Relaxed structures: Fm-3m Ni(111) on P63/mmc BN(0001)

1 cell of Ni(111) on 1 of BN(0001), with [1-10] along [11-20]; the film is strained by +2.0% and +2.0% in the plane and −2.2% along its normal. The learned potential PET-MAD placed the film on the substrate, for up to three pairs of terminations. DFT then relaxed up to 6 Å on each side of the interface, with the rest of the substrate held and the rest of the film rigid, and the same atoms of each slab alone.

The interface (B6N6Ni6), relaxed in r2SCAN+rVV10:
18
Lattice="2.5023 0 0 -1.2511 2.1671 0 0 0 43.2" pbc="T T F"
N 1.268 0.723 7.441
B 0.017 1.445 7.442
B 1.242 0.713 10.765
N -0.01 1.436 10.764
N 1.251 0.722 14.133
B 0 1.445 14.133
B 1.251 0.722 17.369
N 0 1.445 17.369
N 1.257 0.724 20.701
B 0.006 1.447 20.701
N -0.003 1.439 23.869
B 1.248 0.716 23.97
Ni -0.002 1.44 25.989
Ni 1.246 0.72 27.954
Ni 1.247 2.164 29.926
Ni -0.002 1.441 31.912
Ni 1.249 0.718 33.87
Ni 1.249 2.163 35.829

The strained slab of Fm-3m Ni(111) alone (Ni6), relaxed in r2SCAN+rVV10:
6
Lattice="2.5023 0 0 -1.2511 2.1671 0 0 0 23.04" pbc="T T F"
Ni -0.009 1.444 6.602
Ni 1.243 0.722 8.551
Ni 1.248 2.163 10.52
Ni -0.004 1.442 12.499
Ni 1.247 0.719 14.458
Ni 1.247 2.164 16.416
